Relaxed structures from a DFT study of these cases:
- H in place of one Si atom in the top plane of the Ni/Si-terminated NiSi(111) surface; axes b < a < c, H sits at the side of the vacancy
- H in place of one Si atom 0.3 Å below the Ni/Si-terminated NiSi(111) surface; axes b < a < c, H sits at the side of the vacancy
- H in place of one Si atom 2.5 Å below the Ni/Si-terminated NiSi(111) surface; axes b < a < c, H sits at the side of the vacancy
- H in place of one Si atom 4.9 Å below the Ni/Si-terminated NiSi(111) surface; axes b < a < c, H sits at the side of the vacancy

They can include metastable forms, forms that only their symmetry keeps from distorting, and reference structures, such as a clean host or a free molecule. Many lattices were held, and may come from another functional. Learned potentials proposed many of the starting structures, and made any amorphous part.

A slab (1 H, 36 Ni and 39 Si atoms), relaxed in rev-vdW-DF2 with the first 26 atoms held:
76
Lattice="10.154 0 0 -0.47 7.5943 0 0 0 24.3" pbc="T T F"
Si 8.977 0.833 5.5
Si 3.665 4.63 5.5
Ni 1.128 0.699 5.714
Ni 5.97 4.496 5.714
Si 5.958 2.223 5.849
Si 0.646 6.02 5.849
Si 3.379 1.497 5.925
Si 8.221 5.294 5.925
Ni 8.209 3.022 6.06
Ni 2.897 6.819 6.06
Si 0.36 2.887 6.274
Si 5.202 6.684 6.274
Ni 7.278 0.711 7.01
Ni 1.966 4.508 7.01
Ni 4.285 3.147 7.279
Ni 9.127 6.944 7.279
Si 1.049 0.97 8.015
Si 5.891 4.768 8.015
Ni 3.354 0.836 8.229
Ni 8.196 4.633 8.229
Si 5.605 1.635 8.44
Si 8.184 2.361 8.365
Si 0.293 5.432 8.44
Si 2.872 6.158 8.365
Ni 0.281 3.159 8.575
Ni 5.123 6.956 8.575
Si 2.586 3.023 8.781
Si 7.427 6.817 8.773
Ni 9.502 0.855 9.552
Ni 4.19 4.654 9.551
Ni 6.497 3.298 9.799
Ni 1.183 7.089 9.793
Si 3.241 1.127 10.531
Si 8.088 4.93 10.528
Ni 5.564 1.003 10.744
Ni 0.258 4.799 10.756
Si 7.814 1.783 10.95
Si 0.223 2.53 10.886
Si 5.056 6.327 10.898
Si 2.502 5.578 10.959
Ni 2.478 3.298 11.105
Ni 7.314 7.101 11.086
Si 4.792 3.175 11.305
Si 9.633 6.967 11.307
Ni 1.528 1.012 12.034
Ni 6.373 4.816 12.038
Ni 8.693 3.459 12.288
Ni 3.374 7.257 12.297
Si 5.431 1.291 13.066
Si 0.138 5.089 13.082
Ni 7.741 1.163 13.232
Ni 2.432 4.93 13.246
Si 2.422 2.649 13.436
Si 7.242 6.484 13.406
Si 9.999 1.949 13.479
Si 4.667 5.75 13.509
Ni 4.661 3.468 13.578
Ni 9.504 7.267 13.577
Si 6.98 3.339 13.799
Si 1.689 7.138 13.825
Ni 3.769 1.18 14.642
Ni 8.579 4.989 14.564
Ni 5.594 7.428 14.81
Ni 0.751 3.627 14.856
H 4.713 0.235 15.624
Si 7.555 1.397 15.628
Si 2.296 5.256 15.645
Ni 9.921 1.374 15.701
Ni 4.627 5.146 15.71
Si 4.549 2.949 15.939
Si 9.322 6.735 15.947
Si 2.038 2.066 15.971
Ni 6.754 3.624 16.004
Si 6.867 5.929 15.992
Ni 1.329 7.37 15.987
Si 9.011 3.381 16.225

A slab (1 H, 36 Ni and 39 Si atoms), relaxed in rev-vdW-DF2 with the first 26 atoms held:
76
Lattice="10.154 0 0 -0.47 7.5943 0 0 0 24.3" pbc="T T F"
Si 8.977 0.833 5.5
Si 3.665 4.63 5.5
Ni 1.128 0.699 5.714
Ni 5.97 4.496 5.714
Si 5.958 2.223 5.849
Si 0.646 6.02 5.849
Si 3.379 1.497 5.925
Si 8.221 5.294 5.925
Ni 8.209 3.022 6.06
Ni 2.897 6.819 6.06
Si 0.36 2.887 6.274
Si 5.202 6.684 6.274
Ni 7.278 0.711 7.01
Ni 1.966 4.508 7.01
Ni 4.285 3.147 7.279
Ni 9.127 6.944 7.279
Si 1.049 0.97 8.015
Si 5.891 4.768 8.015
Ni 3.354 0.836 8.229
Ni 8.196 4.633 8.229
Si 5.605 1.635 8.44
Si 8.184 2.361 8.365
Si 0.293 5.432 8.44
Si 2.872 6.158 8.365
Ni 0.281 3.159 8.575
Ni 5.123 6.956 8.575
Si 2.586 3.021 8.779
Si 7.428 6.822 8.772
Ni 9.51 0.856 9.56
Ni 4.188 4.657 9.552
Ni 6.497 3.297 9.795
Ni 1.184 7.088 9.8
Si 3.245 1.127 10.529
Si 8.08 4.944 10.519
Ni 5.564 1.004 10.75
Ni 0.247 4.803 10.748
Si 7.815 1.781 10.941
Si 0.225 2.537 10.881
Si 5.051 6.329 10.903
Si 2.495 5.577 10.983
Ni 2.477 3.307 11.101
Ni 7.313 7.103 11.088
Si 4.792 3.175 11.296
Si 9.632 6.967 11.32
Ni 1.527 1.015 12.024
Ni 6.371 4.826 12.035
Ni 8.687 3.469 12.264
Ni 3.375 7.252 12.305
Si 5.43 1.289 13.075
Si 0.137 5.079 13.08
Ni 7.753 1.169 13.222
Ni 2.455 4.929 13.304
Si 2.404 2.664 13.411
Si 7.23 6.494 13.407
Si 9.997 1.959 13.461
Si 4.659 5.743 13.523
Ni 4.656 3.464 13.559
Ni 9.501 7.263 13.596
Si 6.982 3.341 13.775
Si 1.673 7.112 13.812
Ni 3.684 1.141 14.544
Ni 8.553 5.006 14.549
Ni 5.57 7.413 14.792
Ni 0.742 3.619 14.873
Si 7.501 1.398 15.609
Ni 9.836 1.382 15.676
Ni 4.582 4.948 15.686
Si 2.138 5.299 15.676
Si 4.759 2.665 15.819
Si 1.97 1.989 15.881
Ni 1.165 7.353 15.944
Ni 6.778 3.634 15.984
Si 6.746 5.909 16.006
Si 9.157 6.765 15.976
Si 9.001 3.4 16.216
H 3.421 5.307 16.727

A slab (1 H, 36 Ni and 39 Si atoms), relaxed in rev-vdW-DF2 with the first 26 atoms held:
76
Lattice="10.154 0 0 -0.47 7.5943 0 0 0 24.3" pbc="T T F"
Si 8.977 0.833 5.5
Si 3.665 4.63 5.5
Ni 1.128 0.699 5.714
Ni 5.97 4.496 5.714
Si 5.958 2.223 5.849
Si 0.646 6.02 5.849
Si 3.379 1.497 5.925
Si 8.221 5.294 5.925
Ni 8.209 3.022 6.06
Ni 2.897 6.819 6.06
Si 0.36 2.887 6.274
Si 5.202 6.684 6.274
Ni 7.278 0.711 7.01
Ni 1.966 4.508 7.01
Ni 4.285 3.147 7.279
Ni 9.127 6.944 7.279
Si 1.049 0.97 8.015
Si 5.891 4.768 8.015
Ni 3.354 0.836 8.229
Ni 8.196 4.633 8.229
Si 5.605 1.635 8.44
Si 8.184 2.361 8.365
Si 0.293 5.432 8.44
Si 2.872 6.158 8.365
Ni 0.281 3.159 8.575
Ni 5.123 6.956 8.575
Si 2.583 3.023 8.77
Si 7.427 6.816 8.77
Ni 4.19 4.653 9.549
Ni 9.504 0.852 9.56
Ni 6.5 3.295 9.804
Ni 1.167 7.088 9.808
Si 3.226 1.137 10.52
Si 8.089 4.935 10.529
Ni 5.551 1.001 10.729
Ni 0.249 4.808 10.785
Si 0.208 2.534 10.895
Si 2.5 5.579 10.946
Si 5.052 6.327 10.883
Si 7.802 1.768 10.953
Ni 2.464 3.305 11.084
Ni 7.299 7.094 11.082
Si 4.781 3.171 11.295
Si 9.615 6.977 11.34
Ni 1.518 1.019 12.036
Ni 6.371 4.819 12.034
Ni 8.674 3.446 12.274
Ni 3.37 7.267 12.274
Si 5.433 1.294 13.046
Si 0.079 5.092 13.126
Ni 2.411 4.928 13.219
Ni 7.739 1.138 13.258
Si 2.362 2.677 13.404
Si 4.654 5.734 13.443
Si 7.269 6.477 13.412
Si 9.963 1.925 13.501
Ni 4.636 3.459 13.565
Ni 9.492 7.25 13.614
Si 6.956 3.302 13.779
Si 1.651 7.101 13.77
Ni 3.707 1.186 14.519
Ni 8.485 4.928 14.585
Ni 5.477 7.425 14.822
Ni 0.681 3.614 14.855
Si 2.171 5.184 15.627
Si 7.534 1.343 15.659
Ni 9.936 1.332 15.745
Ni 4.543 5.14 15.653
Si 6.762 5.88 15.849
Si 4.487 2.903 15.933
Ni 1.364 7.456 15.932
Si 2.064 2.133 15.991
Ni 6.672 3.602 15.982
Si 8.949 3.31 16.188
Si 3.594 7.156 16.212
H -0.258 7.456 16.276

A slab (1 H, 36 Ni and 39 Si atoms), relaxed in rev-vdW-DF2 with the first 26 atoms held:
76
Lattice="10.154 0 0 -0.47 7.5943 0 0 0 24.3" pbc="T T F"
Si 8.977 0.833 5.5
Si 3.665 4.63 5.5
Ni 1.128 0.699 5.714
Ni 5.97 4.496 5.714
Si 5.958 2.223 5.849
Si 0.646 6.02 5.849
Si 3.379 1.497 5.925
Si 8.221 5.294 5.925
Ni 8.209 3.022 6.06
Ni 2.897 6.819 6.06
Si 0.36 2.887 6.274
Si 5.202 6.684 6.274
Ni 7.278 0.711 7.01
Ni 1.966 4.508 7.01
Ni 4.285 3.147 7.279
Ni 9.127 6.944 7.279
Si 1.049 0.97 8.015
Si 5.891 4.768 8.015
Ni 3.354 0.836 8.229
Ni 8.196 4.633 8.229
Si 5.605 1.635 8.44
Si 8.184 2.361 8.365
Si 0.293 5.432 8.44
Si 2.872 6.158 8.365
Ni 0.281 3.159 8.575
Ni 5.123 6.956 8.575
Si 2.582 3.019 8.772
Si 7.427 6.818 8.777
Ni 4.188 4.651 9.539
Ni 9.503 0.853 9.56
Ni 6.504 3.299 9.801
Ni 1.168 7.09 9.803
Si 3.234 1.137 10.52
Si 8.086 4.936 10.535
Ni 5.555 0.996 10.731
Ni 0.251 4.803 10.777
Si 0.219 2.532 10.892
Si 2.5 5.577 10.929
Si 5.054 6.323 10.887
Si 7.803 1.767 10.958
Ni 2.473 3.302 11.088
Ni 7.302 7.095 11.096
Si 4.79 3.175 11.286
Si 9.618 6.977 11.337
Ni 1.529 1.02 12.035
Ni 6.377 4.826 12.06
Ni 8.689 3.449 12.275
Ni 3.347 7.256 12.27
Si 5.444 1.278 13.048
Si 0.068 5.106 13.114
Ni 2.393 4.942 13.193
Ni 7.759 1.141 13.253
Si 2.368 2.684 13.432
Si 4.638 5.743 13.449
Si 9.996 1.92 13.472
Ni 4.637 3.474 13.543
Si 7.241 6.483 13.479
Ni 9.476 7.242 13.612
Si 6.954 3.294 13.754
Si 1.626 7.113 13.794
Ni 3.731 1.193 14.511
Ni 8.475 4.921 14.569
Ni 0.683 3.64 14.84
Ni 5.497 7.396 14.832
Ni 9.793 1.293 15.644
Si 7.396 1.403 15.647
Si 2.228 5.15 15.61
Ni 4.576 5.157 15.691
Si 4.428 2.927 15.911
Ni 6.629 3.598 15.928
Si 1.954 2.041 15.979
Si 6.816 5.879 16.006
Ni 1.382 7.378 15.96
Si 8.915 3.295 16.12
Si 3.608 7.162 16.178
H 7.501 6.472 17.209

A slab (1 H, 36 Ni and 39 Si atoms), relaxed in rev-vdW-DF2 with the first 26 atoms held:
76
Lattice="10.154 0 0 -0.47 7.5943 0 0 0 24.3" pbc="T T F"
Si 8.977 0.833 5.5
Si 3.665 4.63 5.5
Ni 1.128 0.699 5.714
Ni 5.97 4.496 5.714
Si 5.958 2.223 5.849
Si 0.646 6.02 5.849
Si 3.379 1.497 5.925
Si 8.221 5.294 5.925
Ni 8.209 3.022 6.06
Ni 2.897 6.819 6.06
Si 0.36 2.887 6.274
Si 5.202 6.684 6.274
Ni 7.278 0.711 7.01
Ni 1.966 4.508 7.01
Ni 4.285 3.147 7.279
Ni 9.127 6.944 7.279
Si 1.049 0.97 8.015
Si 5.891 4.768 8.015
Ni 3.354 0.836 8.229
Ni 8.196 4.633 8.229
Si 5.605 1.635 8.44
Si 8.184 2.361 8.365
Si 0.293 5.432 8.44
Si 2.872 6.158 8.365
Ni 0.281 3.159 8.575
Ni 5.123 6.956 8.575
Si 2.585 3.021 8.766
Si 7.428 6.824 8.775
Ni 9.504 0.852 9.555
Ni 4.182 4.663 9.555
Ni 6.5 3.299 9.798
Ni 1.187 7.09 9.812
Si 3.242 1.136 10.519
Si 8.086 4.945 10.52
Ni 5.567 1.017 10.739
Ni 0.237 4.796 10.735
Si 0.233 2.521 10.889
Si 5.035 6.346 10.882
Si 7.823 1.786 10.954
Si 2.462 5.578 11.026
Ni 2.463 3.308 11.07
Ni 7.316 7.106 11.092
Si 4.774 3.178 11.291
Si 9.651 6.984 11.343
Ni 6.357 4.814 12.008
Ni 1.552 1.015 12.076
Ni 8.703 3.479 12.278
Ni 3.36 7.258 12.273
Si 5.406 1.3 13.049
Si 0.146 5.193 13.086
H 2.615 0.24 13.243
Ni 7.7 1.149 13.229
Si 9.967 1.9 13.42
Si 2.302 2.767 13.394
Ni 2.421 4.972 13.351
Si 4.647 5.717 13.407
Si 7.171 6.48 13.4
Ni 4.622 3.452 13.574
Ni 9.386 7.245 13.6
Si 6.946 3.304 13.743
Ni 3.572 1.194 14.406
Ni 8.48 4.96 14.493
Ni 0.558 3.604 14.798
Ni 5.448 7.379 14.806
Si 7.366 1.38 15.623
Ni 9.732 1.356 15.629
Ni 4.444 5.104 15.64
Ni 1.128 7.336 15.632
Si 2.001 5.098 15.721
Si 3.351 7.031 15.772
Si 1.866 2 15.917
Si 4.283 2.875 15.891
Ni 6.504 3.574 15.916
Si 9.082 6.735 15.911
Si 6.736 5.844 15.979
Si 8.784 3.358 16.184

A slab (1 H, 36 Ni and 39 Si atoms), relaxed in rev-vdW-DF2 with the first 26 atoms held:
76
Lattice="10.154 0 0 -0.47 7.5943 0 0 0 24.3" pbc="T T F"
Si 8.977 0.833 5.5
Si 3.665 4.63 5.5
Ni 1.128 0.699 5.714
Ni 5.97 4.496 5.714
Si 5.958 2.223 5.849
Si 0.646 6.02 5.849
Si 3.379 1.497 5.925
Si 8.221 5.294 5.925
Ni 8.209 3.022 6.06
Ni 2.897 6.819 6.06
Si 0.36 2.887 6.274
Si 5.202 6.684 6.274
Ni 7.278 0.711 7.01
Ni 1.966 4.508 7.01
Ni 4.285 3.147 7.279
Ni 9.127 6.944 7.279
Si 1.049 0.97 8.015
Si 5.891 4.768 8.015
Ni 3.354 0.836 8.229
Ni 8.196 4.633 8.229
Si 5.605 1.635 8.44
Si 8.184 2.361 8.365
Si 0.293 5.432 8.44
Si 2.872 6.158 8.365
Ni 0.281 3.159 8.575
Ni 5.123 6.956 8.575
Si 2.586 3.014 8.769
Si 7.426 6.822 8.773
Ni 9.501 0.848 9.557
Ni 4.193 4.658 9.55
Ni 6.497 3.3 9.797
Ni 1.179 7.088 9.807
Si 3.23 1.12 10.548
Si 8.081 4.944 10.521
Ni 0.24 4.794 10.734
Ni 5.549 1.001 10.757
Si 7.807 1.777 10.947
Si 0.211 2.527 10.881
Si 2.491 5.572 10.938
Si 5.028 6.337 10.905
Ni 2.459 3.306 11.066
Ni 7.302 7.101 11.092
Si 4.776 3.173 11.296
Si 9.633 6.969 11.34
Ni 1.492 1.009 12.014
Ni 6.359 4.818 12.019
Ni 8.682 3.464 12.272
Ni 3.299 7.23 12.339
Si 5.379 1.288 13.07
Si 0.109 5.152 13.055
Ni 7.687 1.155 13.226
Ni 2.393 4.932 13.235
H 2.082 6.549 13.222
Si 9.977 1.899 13.41
Si 2.371 2.643 13.366
Si 7.187 6.484 13.405
Si 4.655 5.725 13.454
Ni 4.626 3.476 13.58
Ni 9.405 7.236 13.604
Si 6.946 3.317 13.757
Ni 8.51 4.967 14.507
Ni 3.689 1.241 14.58
Ni 0.626 3.619 14.771
Ni 5.49 7.402 14.833
Si 7.424 1.414 15.621
Ni 9.799 1.358 15.621
Si 2.139 5.102 15.631
Ni 4.547 5.147 15.713
Ni 1.228 7.347 15.695
Si 1.896 2.026 15.856
Si 4.451 2.926 15.926
Ni 6.634 3.631 15.946
Si 9.187 6.732 15.919
Si 6.832 5.903 15.998
Si 3.453 7.075 15.951
Si 8.896 3.368 16.191

A slab (1 H, 36 Ni and 39 Si atoms), relaxed in rev-vdW-DF2 with the first 26 atoms held:
76
Lattice="10.154 0 0 -0.47 7.5943 0 0 0 24.3" pbc="T T F"
Si 8.977 0.833 5.5
Si 3.665 4.63 5.5
Ni 1.128 0.699 5.714
Ni 5.97 4.496 5.714
Si 5.958 2.223 5.849
Si 0.646 6.02 5.849
Si 3.379 1.497 5.925
Si 8.221 5.294 5.925
Ni 8.209 3.022 6.06
Ni 2.897 6.819 6.06
Si 0.36 2.887 6.274
Si 5.202 6.684 6.274
Ni 7.278 0.711 7.01
Ni 1.966 4.508 7.01
Ni 4.285 3.147 7.279
Ni 9.127 6.944 7.279
Si 1.049 0.97 8.015
Si 5.891 4.768 8.015
Ni 3.354 0.836 8.229
Ni 8.196 4.633 8.229
Si 5.605 1.635 8.44
Si 8.184 2.361 8.365
Si 0.293 5.432 8.44
Si 2.872 6.158 8.365
Ni 0.281 3.159 8.575
Ni 5.123 6.956 8.575
Si 2.572 3.022 8.753
Si 7.444 6.839 8.8
Ni 4.17 4.648 9.539
Ni 9.514 0.835 9.597
Ni 6.499 3.302 9.812
Ni 1.153 7.082 9.777
Si 3.17 1.143 10.511
Si 8.071 5.038 10.535
Ni 5.483 1.013 10.729
Ni 0.194 4.772 10.716
H 0.416 0.002 10.787
Si 7.78 1.729 10.918
Si 0.129 2.566 10.873
Si 2.41 5.552 10.907
Si 4.97 6.342 10.875
Ni 2.409 3.288 11.058
Ni 7.172 7.082 11.09
Si 4.726 3.157 11.275
Ni 1.374 0.985 11.947
Ni 6.271 4.809 11.999
Ni 8.566 3.481 12.219
Ni 3.24 7.238 12.238
Si -0.032 5.145 12.973
Si 5.3 1.262 13.05
Ni 7.607 1.125 13.181
Ni 2.277 4.912 13.184
Si 2.243 2.635 13.337
Si 9.84 1.903 13.395
Si 4.528 5.722 13.434
Si 7.085 6.473 13.374
Ni 4.521 3.449 13.548
Ni 9.302 7.241 13.55
Si 6.848 3.289 13.718
Si 1.469 7.107 13.692
Ni 3.567 1.155 14.503
Ni 8.413 4.965 14.475
Ni 0.547 3.599 14.746
Ni 5.398 7.384 14.834
Si 7.378 1.376 15.585
Si 2.027 5.179 15.561
Ni 9.758 1.383 15.667
Ni 4.43 5.146 15.656
Si 1.876 2.099 15.93
Si 4.3 2.917 15.893
Ni 6.515 3.598 15.905
Si 9.153 6.733 15.863
Ni 1.212 7.406 15.908
Si 6.739 5.878 15.965
Si 8.792 3.378 16.146
Si 3.465 7.133 16.17

A slab (1 H, 36 Ni and 39 Si atoms), relaxed in rev-vdW-DF2 with the first 26 atoms held:
76
Lattice="10.154 0 0 -0.47 7.5943 0 0 0 24.3" pbc="T T F"
Si 8.977 0.833 5.5
Si 3.665 4.63 5.5
Ni 1.128 0.699 5.714
Ni 5.97 4.496 5.714
Si 5.958 2.223 5.849
Si 0.646 6.02 5.849
Si 3.379 1.497 5.925
Si 8.221 5.294 5.925
Ni 8.209 3.022 6.06
Ni 2.897 6.819 6.06
Si 0.36 2.887 6.274
Si 5.202 6.684 6.274
Ni 7.278 0.711 7.01
Ni 1.966 4.508 7.01
Ni 4.285 3.147 7.279
Ni 9.127 6.944 7.279
Si 1.049 0.97 8.015
Si 5.891 4.768 8.015
Ni 3.354 0.836 8.229
Ni 8.196 4.633 8.229
Si 5.605 1.635 8.44
Si 8.184 2.361 8.365
Si 0.293 5.432 8.44
Si 2.872 6.158 8.365
Ni 0.281 3.159 8.575
Ni 5.123 6.956 8.575
Si 2.576 3.022 8.757
Si 7.442 6.83 8.807
Ni 9.48 0.847 9.537
Ni 4.185 4.647 9.54
Ni 6.494 3.292 9.814
Ni 1.129 7.071 9.814
Si 3.155 1.143 10.514
Si 8.048 5.002 10.527
Ni 5.483 1.018 10.729
Ni 0.196 4.803 10.74
H -0.017 6.483 10.796
Si 7.797 1.724 10.917
Si 0.159 2.508 10.87
Si 2.466 5.559 10.909
Si 4.993 6.348 10.878
Ni 2.409 3.307 11.061
Ni 7.194 7.076 11.101
Si 4.728 3.16 11.285
Ni 1.446 1.017 12.019
Ni 6.283 4.809 12.01
Ni 8.598 3.48 12.217
Ni 3.262 7.245 12.245
Si 0 5.12 13.022
Si 5.331 1.268 13.052
Ni 7.64 1.127 13.184
Ni 2.307 4.925 13.192
Si 9.877 1.907 13.403
Si 2.279 2.666 13.369
Si 4.553 5.732 13.445
Si 7.113 6.473 13.384
Ni 4.556 3.458 13.564
Ni 9.327 7.239 13.556
Si 6.883 3.289 13.72
Si 1.492 7.101 13.714
Ni 3.592 1.157 14.499
Ni 8.437 4.966 14.497
Ni 0.58 3.598 14.786
Ni 5.424 7.387 14.843
Si 7.409 1.373 15.588
Si 2.062 5.182 15.582
Ni 9.788 1.383 15.679
Ni 4.459 5.151 15.67
Si 4.321 2.917 15.905
Ni 6.538 3.596 15.906
Si 9.179 6.737 15.874
Ni 1.241 7.405 15.93
Si 1.914 2.094 15.961
Si 6.762 5.88 15.979
Si 8.81 3.371 16.161
Si 3.496 7.145 16.184
